Relaxed surfaces of PtTi5O12 (F222)

Miller indices refer to the conventional cell with roughly a = 5.4 Å, b = 16.2 Å, c = 9.7 Å. A slab's termination, or an adsorbate's site, needn't be the most stable one. Unless it was free, the lattice is the bulk crystal's, which may come from another functional.

A (131) slab (72 O, 6 Pt and 30 Ti atoms), relaxed in r2SCAN+U with the first 36 atoms held:
108
Lattice="-10.9373 0 0 -4.017 -10.7599 0 0 0 24.2231" pbc="T T F"
O -11.148 -1.97 9.706
O -5.68 -1.97 9.706
O -13.847 -9.105 9.786
O -8.378 -9.105 9.786
O -12.478 -5.545 9.754
O -7.01 -5.545 9.754
Ti -12.107 -9.749 10.507
Ti -6.639 -9.749 10.507
Ti -10.768 -6.183 10.489
Ti -5.3 -6.183 10.489
Ti -9.429 -2.617 10.471
Ti -3.961 -2.617 10.471
O -11.096 -8.102 10.646
O -5.628 -8.102 10.646
O -9.752 -4.521 10.629
O -4.283 -4.521 10.629
O -8.438 -0.923 10.628
O -2.969 -0.923 10.628
O -10.368 -10.373 11.246
O -4.899 -10.373 11.246
O -9.058 -6.821 11.224
O -3.59 -6.821 11.224
O -7.71 -3.284 11.22
O -2.242 -3.284 11.22
Ti -9.373 -8.73 11.392
Ti -3.904 -8.73 11.392
Ti -8.034 -5.178 11.362
Ti -2.565 -5.178 11.362
Pt -6.695 -1.574 11.377
Pt -1.226 -1.574 11.377
O -13.118 -9.381 12.118
O -7.65 -9.381 12.118
O -11.785 -5.812 12.115
O -6.316 -5.812 12.115
O -10.421 -2.225 12.126
O -4.952 -2.225 12.126
O -12.359 -9.663 6.089
O -6.891 -9.663 6.089
O -10.964 -6.07 6.245
O -5.496 -6.07 6.245
O -9.691 -2.564 6.227
O -4.223 -2.564 6.227
O -9.698 -8.625 6.862
O -4.229 -8.625 6.863
O -8.348 -5.051 6.906
O -2.88 -5.051 6.906
O -7.055 -1.457 6.87
O -1.587 -1.457 6.87
Ti -10.904 -10.25 6.982
Ti -5.435 -10.249 6.982
Ti -9.477 -6.642 7.067
Ti -4.009 -6.641 7.067
Ti -8.179 -3.084 7.061
Ti -2.71 -3.084 7.061
O -13.065 -7.309 7.632
O -7.597 -7.308 7.632
O -11.82 -3.755 7.628
O -6.351 -3.755 7.629
O -10.481 -0.221 7.568
O -5.013 -0.221 7.568
Pt -13.475 -9.267 7.737
Pt -8.007 -9.266 7.737
Ti -12.092 -5.673 7.705
Ti -6.623 -5.673 7.705
Ti -10.804 -2.094 7.662
Ti -5.335 -2.094 7.662
O -11.726 -9.915 8.57
O -6.257 -9.915 8.57
O -10.362 -6.329 8.604
O -4.893 -6.329 8.604
O -9.063 -2.736 8.587
O -3.594 -2.736 8.587
O -9.729 -8.624 13.286
O -4.26 -8.625 13.287
O -8.323 -5.065 13.325
O -2.853 -5.064 13.325
O -7.094 -1.359 13.278
O -1.625 -1.359 13.278
Ti -13.443 -9.24 14.171
Ti -7.974 -9.241 14.171
O -12.423 -7.65 14.21
O -6.954 -7.651 14.209
Ti -12.169 -5.739 14.205
Ti -6.7 -5.74 14.205
Ti -10.772 -2.004 14.164
Ti -5.303 -2.004 14.164
O -9.758 -0.402 14.226
O -4.289 -0.402 14.225
O -11.184 -3.959 14.309
O -5.716 -3.959 14.31
Ti -10.586 -8.319 14.828
Ti -5.118 -8.319 14.828
Pt -9.437 -4.647 14.833
Pt -3.969 -4.647 14.833
Ti -7.93 -1.075 14.814
Ti -2.461 -1.075 14.815
O -10.414 -6.387 14.944
O -4.945 -6.387 14.943
O -9.055 -2.675 14.89
O -3.587 -2.675 14.89
O -11.756 -9.895 15.02
O -6.287 -9.895 15.02
O -9.065 -8.864 15.635
O -3.597 -8.864 15.635
O -7.736 -5.354 15.61
O -2.268 -5.354 15.61
O -6.391 -1.622 15.611
O -0.923 -1.622 15.611

A (131) slab (72 O, 6 Pt and 30 Ti atoms), relaxed in r2SCAN+U with the first 36 atoms held:
108
Lattice="-10.9373 0 0 -4.017 -10.7599 0 0 0 24.2231" pbc="T T F"
O -9.065 -8.864 6.089
O -3.597 -8.864 6.089
O -7.736 -5.354 6.114
O -2.268 -5.354 6.114
O -6.391 -1.622 6.112
O -0.923 -1.622 6.112
O -11.756 -9.895 6.703
O -6.287 -9.895 6.703
O -10.414 -6.387 6.78
O -4.945 -6.387 6.78
O -9.055 -2.675 6.834
O -3.587 -2.675 6.834
Ti -10.586 -8.319 6.895
Ti -5.118 -8.319 6.895
Pt -9.437 -4.647 6.89
Pt -3.969 -4.647 6.89
Ti -7.93 -1.075 6.909
Ti -2.461 -1.075 6.909
O -11.184 -3.959 7.414
O -5.716 -3.959 7.414
O -12.423 -7.65 7.514
O -6.954 -7.651 7.514
Ti -12.169 -5.739 7.518
Ti -6.7 -5.74 7.519
O -9.758 -0.402 7.498
O -4.289 -0.402 7.498
Ti -13.443 -9.24 7.553
Ti -7.974 -9.241 7.553
Ti -10.772 -2.004 7.56
Ti -5.303 -2.004 7.56
O -9.729 -8.624 8.437
O -4.26 -8.625 8.437
O -8.323 -5.065 8.399
O -2.853 -5.064 8.398
O -7.094 -1.359 8.445
O -1.625 -1.359 8.445
O -10.42 -2.233 9.541
O -4.951 -2.233 9.541
O -13.109 -9.389 9.575
O -7.64 -9.389 9.575
O -11.78 -5.789 9.567
O -6.311 -5.789 9.567
Ti -9.301 -8.743 10.407
Ti -3.832 -8.743 10.407
Ti -7.934 -5.189 10.446
Ti -2.465 -5.189 10.446
Pt -6.659 -1.588 10.393
Pt -1.191 -1.588 10.393
O -10.317 -10.386 10.489
O -4.848 -10.386 10.489
O -8.996 -6.837 10.47
O -3.528 -6.837 10.47
O -7.67 -3.297 10.478
O -2.202 -3.297 10.478
O -11.067 -8.108 11.024
O -5.598 -8.108 11.024
O -9.722 -4.526 11.029
O -4.254 -4.526 11.029
Ti -12.09 -9.747 11.093
Ti -6.621 -9.747 11.093
Ti -10.75 -6.172 11.085
Ti -5.281 -6.172 11.085
Ti -9.466 -2.616 11.135
Ti -3.997 -2.616 11.135
O -8.414 -0.927 11.081
O -2.946 -0.927 11.081
O -13.777 -9.131 11.97
O -8.308 -9.131 11.97
O -12.392 -5.566 11.973
O -6.923 -5.566 11.973
O -11.059 -2.005 12.034
O -5.591 -2.005 12.034
O -10.257 -6.359 13.035
O -4.788 -6.359 13.035
O -11.596 -9.948 13.071
O -6.127 -9.947 13.071
O -8.966 -2.781 13.066
O -3.497 -2.781 13.066
Pt -13.315 -9.324 13.98
Pt -7.846 -9.324 13.98
Ti -11.916 -5.729 14.041
Ti -6.448 -5.729 14.041
O -12.911 -7.365 14.054
O -7.443 -7.365 14.054
O -11.658 -3.812 14.09
O -6.189 -3.813 14.09
Ti -10.639 -2.146 14.09
Ti -5.17 -2.146 14.09
O -10.324 -0.273 14.151
O -4.855 -0.273 14.151
Ti -9.318 -6.699 14.532
Ti -3.849 -6.699 14.532
Ti -10.765 -10.296 14.643
Ti -5.296 -10.296 14.643
Ti -8.028 -3.138 14.55
Ti -2.559 -3.138 14.55
O -8.21 -5.105 14.73
O -2.741 -5.105 14.73
O -9.554 -8.671 14.798
O -4.086 -8.671 14.798
O -6.92 -1.504 14.773
O -1.452 -1.503 14.773
O -10.784 -6.142 15.437
O -5.315 -6.142 15.437
O -9.506 -2.625 15.468
O -4.037 -2.625 15.468
O -12.188 -9.718 15.602
O -6.72 -9.718 15.602

A (131) slab with CO added as an adsorbate (1 C, 73 O, 6 Pt and 30 Ti atoms), relaxed in r2SCAN+U with the first 36 atoms held:
110
Lattice="-10.9373 0 0 -4.017 -10.7599 0 0 0 24.2231" pbc="T T F"
O -9.065 -8.864 6.089
O -3.597 -8.864 6.089
O -7.736 -5.354 6.114
O -2.268 -5.354 6.114
O -6.391 -1.622 6.112
O -0.923 -1.622 6.112
O -11.756 -9.895 6.703
O -6.287 -9.895 6.703
O -10.414 -6.387 6.78
O -4.945 -6.387 6.78
O -9.055 -2.675 6.834
O -3.587 -2.675 6.834
Ti -10.586 -8.319 6.895
Ti -5.118 -8.319 6.895
Pt -9.437 -4.647 6.89
Pt -3.969 -4.647 6.89
Ti -7.93 -1.075 6.909
Ti -2.461 -1.075 6.909
O -11.184 -3.959 7.414
O -5.716 -3.959 7.414
O -12.423 -7.65 7.514
O -6.954 -7.651 7.514
Ti -12.169 -5.739 7.518
Ti -6.7 -5.74 7.519
O -9.758 -0.402 7.498
O -4.289 -0.402 7.498
Ti -13.443 -9.24 7.553
Ti -7.974 -9.241 7.553
Ti -10.772 -2.004 7.56
Ti -5.303 -2.004 7.56
O -9.729 -8.624 8.437
O -4.26 -8.625 8.437
O -8.323 -5.065 8.399
O -2.853 -5.064 8.398
O -7.094 -1.359 8.445
O -1.625 -1.359 8.445
O -10.419 -2.231 9.54
O -4.953 -2.233 9.539
O -13.103 -9.39 9.59
O -7.641 -9.39 9.571
O -11.781 -5.792 9.566
O -6.312 -5.791 9.565
Ti -9.305 -8.741 10.405
Ti -3.819 -8.747 10.405
Ti -7.936 -5.189 10.442
Ti -2.468 -5.192 10.444
Pt -6.661 -1.587 10.391
Pt -1.19 -1.587 10.392
O -10.315 -10.386 10.501
O -4.846 -10.386 10.488
O -8.998 -6.836 10.466
O -3.526 -6.84 10.469
O -7.672 -3.296 10.474
O -2.202 -3.297 10.474
O -11.064 -8.108 11.036
O -5.596 -8.11 11.022
O -9.723 -4.525 11.025
O -4.254 -4.529 11.023
Ti -12.082 -9.75 11.133
Ti -6.62 -9.744 11.085
Ti -10.752 -6.171 11.085
Ti -5.283 -6.176 11.083
Ti -9.468 -2.615 11.134
Ti -3.992 -2.619 11.126
O -8.412 -0.928 11.09
O -2.947 -0.927 11.078
O -13.783 -9.128 11.98
O -8.302 -9.118 11.964
O -12.395 -5.565 11.973
O -6.922 -5.567 11.969
O -11.061 -2.004 12.035
O -5.591 -2.015 12.027
O -4.79 -6.358 13.035
O -10.261 -6.344 13.032
O -6.134 -9.951 13.069
O -11.602 -9.948 13.109
O -8.976 -2.786 13.064
O -3.498 -2.788 13.06
Pt -13.329 -9.321 13.983
Pt -7.853 -9.317 13.969
Ti -11.922 -5.723 14.042
Ti -6.448 -5.727 14.037
O -12.918 -7.36 14.059
O -7.445 -7.36 14.056
O -11.666 -3.808 14.092
O -6.19 -3.811 14.079
Ti -10.646 -2.146 14.09
Ti -5.182 -2.142 14.06
O -10.339 -0.27 14.15
O -4.865 -0.266 14.112
Ti -9.322 -6.693 14.526
Ti -3.855 -6.698 14.534
Ti -8.034 -3.143 14.545
Ti -5.307 -10.293 14.642
Ti -2.568 -3.133 14.551
Ti -10.763 -10.299 14.725
O -8.209 -5.103 14.733
O -2.747 -5.1 14.735
O -9.558 -8.651 14.783
O -4.104 -8.667 14.802
O -6.929 -1.516 14.762
O -1.457 -1.501 14.779
O -10.788 -6.142 15.437
O -5.318 -6.133 15.438
O -9.508 -2.622 15.467
O -4.05 -2.601 15.458
O -12.233 -9.71 15.613
O -6.745 -9.731 15.604
C -9.803 -10.597 16.956
O -9.354 -10.715 17.975

A (131) slab with CO added as an adsorbate (1 C, 73 O, 6 Pt and 30 Ti atoms), relaxed in r2SCAN+U with the first 36 atoms held:
110
Lattice="-10.9373 0 0 -4.017 -10.7599 0 0 0 24.2231" pbc="T T F"
O -12.359 -9.663 6.089
O -6.891 -9.663 6.089
O -10.964 -6.07 6.245
O -5.496 -6.07 6.245
O -9.691 -2.564 6.227
O -4.223 -2.564 6.227
O -9.698 -8.625 6.862
O -4.229 -8.625 6.862
O -8.348 -5.051 6.906
O -2.88 -5.051 6.906
O -7.055 -1.457 6.869
O -1.587 -1.457 6.869
Ti -10.904 -10.25 6.982
Ti -5.435 -10.249 6.982
Ti -9.477 -6.642 7.067
Ti -4.009 -6.641 7.067
Ti -8.179 -3.084 7.06
Ti -2.71 -3.084 7.06
O -13.065 -7.309 7.631
O -7.597 -7.308 7.632
O -11.82 -3.755 7.628
O -6.351 -3.755 7.628
O -10.481 -0.221 7.568
O -5.013 -0.221 7.568
Pt -13.475 -9.267 7.737
Pt -8.007 -9.266 7.737
Ti -12.092 -5.673 7.705
Ti -6.623 -5.673 7.705
Ti -10.804 -2.094 7.662
Ti -5.335 -2.094 7.662
O -11.726 -9.915 8.57
O -6.257 -9.915 8.57
O -10.362 -6.329 8.603
O -4.893 -6.329 8.604
O -9.063 -2.736 8.587
O -3.594 -2.736 8.587
O -13.878 -9.093 9.723
O -8.408 -9.091 9.72
O -12.484 -5.535 9.716
O -7.016 -5.54 9.713
O -11.159 -1.98 9.664
O -5.677 -1.983 9.651
Ti -9.55 -2.595 10.53
Ti -4.062 -2.6 10.522
Ti -12.176 -9.72 10.584
Ti -6.703 -9.72 10.583
O -11.153 -8.079 10.637
O -5.682 -8.08 10.64
Ti -10.824 -6.138 10.583
Ti -5.355 -6.141 10.581
O -9.809 -4.497 10.643
O -4.333 -4.5 10.64
O -8.511 -0.898 10.583
O -3.037 -0.899 10.602
O -10.408 -10.361 11.174
O -4.941 -10.359 11.193
Ti -9.39 -8.712 11.247
O -9.083 -6.801 11.214
O -3.614 -6.803 11.214
Ti -8.002 -5.17 11.246
O -7.761 -3.273 11.198
O -2.292 -3.272 11.224
Ti -3.914 -8.715 11.257
Ti -2.532 -5.174 11.253
Pt -6.751 -1.565 11.263
Pt -1.28 -1.562 11.303
O -13.194 -9.353 12.112
O -7.729 -9.343 12.105
O -11.862 -5.763 12.121
O -6.396 -5.757 12.116
O -5.058 -2.222 12.136
O -10.513 -2.215 12.157
O -9.84 -8.588 13.205
O -4.359 -8.581 13.21
O -7.228 -1.325 13.164
O -1.74 -1.322 13.219
O -2.944 -5.058 13.296
O -8.416 -5.031 13.296
Ti -5.441 -1.947 14.117
Ti -13.61 -9.186 14.181
Ti -8.137 -9.185 14.15
O -12.587 -7.591 14.222
O -7.126 -7.585 14.201
Ti -10.931 -1.943 14.155
O -9.917 -0.347 14.206
O -4.44 -0.349 14.161
Ti -12.357 -5.678 14.276
Ti -6.897 -5.675 14.268
O -11.34 -3.913 14.331
O -5.874 -3.915 14.32
Ti -10.734 -8.267 14.713
Ti -5.269 -8.254 14.707
Ti -8.074 -1.029 14.697
Pt -9.589 -4.594 14.771
Pt -4.127 -4.6 14.756
O -9.195 -2.623 14.825
O -3.731 -2.635 14.788
Ti -2.618 -1.015 14.781
O -11.89 -9.855 14.927
O -6.418 -9.838 14.91
O -10.553 -6.341 14.883
O -5.095 -6.338 14.881
O -6.547 -1.552 15.54
O -9.238 -8.829 15.587
O -3.782 -8.808 15.598
O -1.083 -1.566 15.587
O -7.915 -5.282 15.658
O -2.452 -5.277 15.656
C -3.571 -0.743 17.047
O -3.979 -0.636 18.085

A (131) slab with CO added as an adsorbate (1 C, 73 O, 6 Pt and 30 Ti atoms), relaxed in r2SCAN+U with the first 36 atoms held:
110
Lattice="-10.9373 0 0 -4.017 -10.7599 0 0 0 24.2231" pbc="T T F"
O -12.359 -9.663 6.089
O -6.891 -9.663 6.089
O -10.964 -6.07 6.245
O -5.496 -6.07 6.245
O -9.691 -2.564 6.227
O -4.223 -2.564 6.227
O -9.698 -8.625 6.862
O -4.229 -8.625 6.862
O -8.348 -5.051 6.906
O -2.88 -5.051 6.906
O -7.055 -1.457 6.869
O -1.587 -1.457 6.869
Ti -10.904 -10.25 6.982
Ti -5.435 -10.249 6.982
Ti -9.477 -6.642 7.067
Ti -4.009 -6.641 7.067
Ti -8.179 -3.084 7.06
Ti -2.71 -3.084 7.06
O -13.065 -7.309 7.631
O -7.597 -7.308 7.632
O -11.82 -3.755 7.628
O -6.351 -3.755 7.628
O -10.481 -0.221 7.568
O -5.013 -0.221 7.568
Pt -13.475 -9.267 7.737
Pt -8.007 -9.266 7.737
Ti -12.092 -5.673 7.705
Ti -6.623 -5.673 7.705
Ti -10.804 -2.094 7.662
Ti -5.335 -2.094 7.662
O -11.726 -9.915 8.57
O -6.257 -9.915 8.57
O -10.362 -6.329 8.603
O -4.893 -6.329 8.604
O -9.063 -2.736 8.587
O -3.594 -2.736 8.587
O -5.673 -1.982 9.642
O -13.874 -9.082 9.727
O -8.401 -9.093 9.721
O -7.015 -5.54 9.701
O -11.149 -1.988 9.659
O -12.498 -5.54 9.754
Ti -9.534 -2.6 10.529
Ti -4.054 -2.606 10.512
Ti -12.172 -9.717 10.583
Ti -6.698 -9.726 10.58
O -11.158 -8.072 10.647
O -5.669 -8.089 10.633
Ti -10.867 -6.131 10.575
Ti -5.346 -6.146 10.57
O -9.816 -4.501 10.646
O -8.51 -0.898 10.583
O -3.016 -0.904 10.581
O -4.341 -4.499 10.654
O -10.407 -10.354 11.164
O -4.928 -10.366 11.181
Ti -9.379 -8.7 11.246
O -9.086 -6.804 11.204
O -3.621 -6.803 11.248
Ti -8.017 -5.183 11.223
O -7.753 -3.275 11.187
O -2.288 -3.275 11.233
Ti -3.911 -8.719 11.266
Pt -6.742 -1.558 11.253
Pt -1.267 -1.567 11.286
Ti -2.559 -5.164 11.362
O -13.188 -9.357 12.117
O -7.721 -9.357 12.104
O -6.41 -5.797 12.094
O -5.03 -2.172 12.11
O -11.867 -5.76 12.158
O -10.505 -2.217 12.157
O -9.817 -8.598 13.203
O -4.354 -8.615 13.232
O -7.197 -1.328 13.16
O -1.727 -1.319 13.193
O -8.388 -5.035 13.274
O -3.05 -5.017 13.365
O -5.739 -3.959 14.127
Ti -5.408 -2.01 14.097
Ti -13.586 -9.204 14.181
Ti -8.118 -9.195 14.16
O -12.582 -7.59 14.218
O -7.068 -7.602 14.177
Ti -12.382 -5.673 14.243
Ti -6.814 -5.674 14.181
Ti -10.89 -1.969 14.153
O -9.882 -0.365 14.206
O -4.408 -0.375 14.181
O -11.319 -3.932 14.319
Ti -10.717 -8.255 14.702
Ti -5.246 -8.292 14.742
Ti -8.032 -1.038 14.694
Ti -2.576 -1.016 14.725
O -10.546 -6.337 14.846
Pt -9.555 -4.609 14.751
O -9.166 -2.635 14.818
O -11.856 -9.865 14.922
O -3.692 -2.62 14.909
O -6.41 -9.858 14.97
O -5.059 -6.37 14.964
Pt -4.08 -4.609 15.056
O -6.525 -1.647 15.524
O -9.216 -8.803 15.58
O -3.745 -8.838 15.614
O -7.835 -5.255 15.582
O -1.063 -1.574 15.568
O -2.347 -5.317 15.752
C -4.811 -4.317 16.76
O -5.195 -4.164 17.809

A (131) slab with H2O added as an adsorbate (2 H, 73 O, 6 Pt and 30 Ti atoms), relaxed in r2SCAN+U with the first 36 atoms held:
111
Lattice="-10.9373 0 0 -4.017 -10.7599 0 0 0 24.2231" pbc="T T F"
O -9.065 -8.864 6.089
O -3.597 -8.864 6.089
O -7.736 -5.354 6.114
O -2.268 -5.354 6.114
O -6.391 -1.622 6.112
O -0.923 -1.622 6.112
O -11.756 -9.895 6.703
O -6.287 -9.895 6.703
O -10.414 -6.387 6.78
O -4.945 -6.387 6.78
O -9.055 -2.675 6.834
O -3.587 -2.675 6.834
Ti -10.586 -8.319 6.895
Ti -5.118 -8.319 6.895
Pt -9.437 -4.647 6.89
Pt -3.969 -4.647 6.89
Ti -7.93 -1.075 6.909
Ti -2.461 -1.075 6.909
O -11.184 -3.959 7.414
O -5.716 -3.959 7.414
O -12.423 -7.65 7.514
O -6.954 -7.651 7.514
Ti -12.169 -5.739 7.518
Ti -6.7 -5.74 7.519
O -9.758 -0.402 7.498
O -4.289 -0.402 7.498
Ti -13.443 -9.24 7.553
Ti -7.974 -9.241 7.553
Ti -10.772 -2.004 7.56
Ti -5.303 -2.004 7.56
O -9.729 -8.624 8.437
O -4.26 -8.625 8.437
O -8.323 -5.065 8.399
O -2.853 -5.064 8.398
O -7.094 -1.359 8.445
O -1.625 -1.359 8.445
O -10.42 -2.227 9.543
O -4.958 -2.234 9.536
O -13.095 -9.389 9.61
O -7.645 -9.396 9.563
O -11.784 -5.797 9.57
O -6.318 -5.792 9.566
Ti -3.802 -8.756 10.406
Ti -9.316 -8.736 10.398
Ti -7.941 -5.188 10.441
Ti -2.473 -5.199 10.446
Pt -6.665 -1.59 10.387
Pt -1.194 -1.587 10.393
O -10.311 -10.388 10.525
O -4.844 -10.388 10.487
O -9.016 -6.825 10.451
O -3.525 -6.847 10.475
O -7.683 -3.294 10.465
O -2.204 -3.3 10.468
O -5.597 -8.111 11.013
O -9.728 -4.52 11.035
O -4.257 -4.539 11.013
Ti -6.616 -9.741 11.069
O -11.062 -8.11 11.06
Ti -10.755 -6.165 11.092
Ti -5.289 -6.188 11.083
Ti -9.471 -2.612 11.139
Ti -3.989 -2.631 11.121
O -8.41 -0.927 11.1
O -2.953 -0.927 11.081
Ti -12.076 -9.754 11.181
O -8.282 -9.065 11.943
O -13.79 -9.133 12
O -12.407 -5.563 11.979
O -6.936 -5.575 11.97
O -5.613 -2.065 12.009
O -11.068 -2 12.038
O -4.805 -6.357 13.039
O -10.272 -6.322 13.039
O -3.506 -2.809 13.047
O -6.139 -9.936 13.067
O -8.981 -2.766 13.073
O -11.618 -9.95 13.16
Pt -7.871 -9.301 13.929
O -4.847 -0.267 13.933
Pt -13.352 -9.318 14.001
Ti -6.459 -5.697 14.035
Ti -5.197 -2.084 14.015
O -12.935 -7.356 14.074
O -7.459 -7.346 14.097
Ti -11.943 -5.718 14.05
O -11.688 -3.796 14.104
O -6.212 -3.798 14.069
Ti -10.664 -2.145 14.094
O -10.386 -0.253 14.168
Ti -9.331 -6.67 14.53
Ti -3.877 -6.698 14.543
Ti -5.341 -10.29 14.649
Ti -8.037 -3.123 14.554
Ti -2.604 -3.126 14.555
O -8.225 -5.079 14.74
O -2.767 -5.09 14.749
Ti -10.755 -10.276 14.817
O -4.145 -8.661 14.821
O -9.573 -8.637 14.75
O -6.913 -1.498 14.804
O -1.483 -1.492 14.779
O -10.804 -6.131 15.441
O -5.33 -6.105 15.442
O -4.074 -2.53 15.449
O -9.523 -2.602 15.47
O -6.845 -9.786 15.604
O -12.248 -9.704 15.63
H -8.608 -10.255 16.479
O -9.512 -10.605 16.621
H -5.358 -0.784 16.81

A (131) slab with H2O added as an adsorbate (2 H, 73 O, 6 Pt and 30 Ti atoms), relaxed in r2SCAN+U with the first 36 atoms held:
111
Lattice="-10.9373 0 0 -4.017 -10.7599 0 0 0 24.2231" pbc="T T F"
O -12.359 -9.663 6.089
O -6.891 -9.663 6.089
O -10.964 -6.07 6.245
O -5.496 -6.07 6.245
O -9.691 -2.564 6.227
O -4.223 -2.564 6.227
O -9.698 -8.625 6.862
O -4.229 -8.625 6.862
O -8.348 -5.051 6.906
O -2.88 -5.051 6.906
O -7.055 -1.457 6.869
O -1.587 -1.457 6.869
Ti -10.904 -10.25 6.982
Ti -5.435 -10.249 6.982
Ti -9.477 -6.642 7.067
Ti -4.009 -6.641 7.067
Ti -8.179 -3.084 7.06
Ti -2.71 -3.084 7.06
O -13.065 -7.309 7.631
O -7.597 -7.308 7.632
O -11.82 -3.755 7.628
O -6.351 -3.755 7.628
O -10.481 -0.221 7.568
O -5.013 -0.221 7.568
Pt -13.475 -9.267 7.737
Pt -8.007 -9.266 7.737
Ti -12.092 -5.673 7.705
Ti -6.623 -5.673 7.705
Ti -10.804 -2.094 7.662
Ti -5.335 -2.094 7.662
O -11.726 -9.915 8.57
O -6.257 -9.915 8.57
O -10.362 -6.329 8.603
O -4.893 -6.329 8.604
O -9.063 -2.736 8.587
O -3.594 -2.736 8.587
O -11.141 -1.983 9.646
O -13.879 -9.094 9.712
O -8.41 -9.096 9.726
O -12.481 -5.539 9.712
O -7.016 -5.531 9.721
O -5.701 -1.977 9.677
Ti -9.519 -2.607 10.512
Ti -4.096 -2.592 10.536
Ti -12.162 -9.721 10.573
Ti -6.708 -9.724 10.586
O -11.141 -8.082 10.633
O -5.685 -8.078 10.632
Ti -10.818 -6.142 10.578
Ti -5.354 -6.134 10.583
O -9.789 -4.507 10.63
O -4.344 -4.494 10.646
O -8.506 -0.9 10.622
O -3.046 -0.897 10.579
O -10.413 -10.358 11.209
O -4.938 -10.364 11.175
Ti -3.927 -8.708 11.231
O -9.08 -6.805 11.225
O -3.612 -6.798 11.201
Ti -2.531 -5.168 11.244
O -7.763 -3.273 11.248
O -2.296 -3.274 11.188
Ti -9.378 -8.715 11.266
Ti -7.995 -5.178 11.265
Pt -6.752 -1.56 11.337
Pt -1.288 -1.571 11.253
O -7.72 -9.357 12.116
O -13.19 -9.319 12.085
O -11.86 -5.753 12.111
O -6.385 -5.77 12.126
O -10.541 -2.255 12.112
O -5.039 -2.213 12.172
O -9.815 -8.59 13.22
O -4.36 -8.569 13.196
O -1.768 -1.342 13.155
O -8.398 -5.073 13.308
O -2.943 -5.036 13.299
O -7.189 -1.328 13.271
O -9.88 -0.357 14.036
Ti -13.577 -9.2 14.094
Ti -10.873 -1.94 14.066
Ti -8.124 -9.194 14.192
O -12.579 -7.59 14.183
O -7.092 -7.603 14.232
Ti -5.467 -1.941 14.178
O -4.428 -0.356 14.228
Ti -12.352 -5.679 14.262
Ti -6.87 -5.685 14.293
O -11.331 -3.92 14.32
O -5.859 -3.916 14.348
Ti -10.726 -8.258 14.715
Ti -5.239 -8.282 14.717
Ti -2.581 -1.046 14.701
Pt -9.588 -4.604 14.759
Pt -4.105 -4.601 14.784
O -9.201 -2.635 14.801
O -3.708 -2.631 14.843
O -6.401 -9.867 14.929
O -11.889 -9.836 14.924
O -5.063 -6.355 14.908
O -10.552 -6.344 14.878
Ti -8.087 -1.015 14.87
O -1.016 -1.522 15.527
O -3.74 -8.904 15.573
O -9.235 -8.811 15.604
O -6.542 -1.566 15.625
O -7.913 -5.29 15.662
O -2.428 -5.294 15.659
H -13.606 -10.475 16.719
O -9.254 -0.627 16.743
H -10.061 -1.165 16.77

A (131) slab with H2O added as an adsorbate (2 H, 73 O, 6 Pt and 30 Ti atoms), relaxed in r2SCAN+U with the first 36 atoms held:
111
Lattice="-10.9373 0 0 -4.017 -10.7599 0 0 0 24.2231" pbc="T T F"
O -9.065 -8.864 6.089
O -3.597 -8.864 6.089
O -7.736 -5.354 6.114
O -2.268 -5.354 6.114
O -6.391 -1.622 6.112
O -0.923 -1.622 6.112
O -11.756 -9.895 6.703
O -6.287 -9.895 6.703
O -10.414 -6.387 6.78
O -4.945 -6.387 6.78
O -9.055 -2.675 6.834
O -3.587 -2.675 6.834
Ti -10.586 -8.319 6.895
Ti -5.118 -8.319 6.895
Pt -9.437 -4.647 6.89
Pt -3.969 -4.647 6.89
Ti -7.93 -1.075 6.909
Ti -2.461 -1.075 6.909
O -11.184 -3.959 7.414
O -5.716 -3.959 7.414
O -12.423 -7.65 7.514
O -6.954 -7.651 7.514
Ti -12.169 -5.739 7.518
Ti -6.7 -5.74 7.519
O -9.758 -0.402 7.498
O -4.289 -0.402 7.498
Ti -13.443 -9.24 7.553
Ti -7.974 -9.241 7.553
Ti -10.772 -2.004 7.56
Ti -5.303 -2.004 7.56
O -9.729 -8.624 8.437
O -4.26 -8.625 8.437
O -8.323 -5.065 8.399
O -2.853 -5.064 8.398
O -7.094 -1.359 8.445
O -1.625 -1.359 8.445
O -4.966 -2.235 9.535
O -13.107 -9.391 9.577
O -7.644 -9.386 9.565
O -11.774 -5.785 9.568
O -6.315 -5.786 9.555
O -10.411 -2.234 9.567
Ti -9.306 -8.732 10.403
Ti -3.834 -8.745 10.402
Ti -7.949 -5.161 10.435
Ti -2.47 -5.189 10.447
Pt -6.668 -1.585 10.394
Pt -1.182 -1.594 10.38
O -10.321 -10.383 10.491
O -4.841 -10.39 10.483
O -9.001 -6.831 10.469
O -3.525 -6.837 10.456
O -7.666 -3.297 10.487
O -2.203 -3.298 10.461
O -11.066 -8.102 11.025
O -5.599 -8.109 11.004
Ti -5.286 -6.177 11.05
O -4.252 -4.528 11.021
Ti -6.622 -9.762 11.068
Ti -12.09 -9.748 11.093
Ti -10.753 -6.167 11.076
O -9.715 -4.535 11.068
Ti -3.988 -2.611 11.108
O -8.407 -0.918 11.118
O -2.96 -0.922 11.061
Ti -9.447 -2.616 11.272
O -13.78 -9.117 11.975
O -8.306 -9.127 11.959
O -12.396 -5.565 11.982
O -6.911 -5.563 11.964
O -11.103 -2.011 12.035
O -5.591 -2.009 12.026
O -6.124 -9.94 13.044
O -4.782 -6.371 13.007
O -3.494 -2.771 13.03
O -11.598 -9.894 13.082
O -10.273 -6.376 13.062
O -9.008 -2.77 13.138
Pt -13.312 -9.301 13.977
Pt -7.839 -9.325 13.957
O -7.434 -7.367 14.029
Ti -11.831 -5.743 14.044
Ti -6.48 -5.674 13.984
Ti -5.221 -2.131 14.048
O -12.955 -7.289 14.091
O -11.732 -3.841 14.117
O -6.219 -3.799 14.093
Ti -10.536 -2.171 14.062
O -10.309 -0.258 14.143
O -4.854 -0.264 14.11
Ti -3.942 -6.81 14.509
Ti -9.274 -6.727 14.545
Ti -2.539 -2.978 14.514
Ti -10.759 -10.285 14.649
Ti -5.303 -10.304 14.614
O -8.221 -5.143 14.715
O -1.459 -1.462 14.749
O -9.527 -8.677 14.82
O -4.106 -8.693 14.815
O -6.919 -1.45 14.756
O -2.816 -5.078 15.028
Ti -7.94 -3.172 15.045
O -5.334 -6.142 15.411
O -4.043 -2.593 15.436
O -10.755 -6.154 15.457
O -12.184 -9.685 15.603
O -6.715 -9.718 15.584
O -9.619 -2.613 15.556
H -3.034 -4.992 15.967
O -7.336 -3.405 16.735
H -7.901 -3.207 17.488
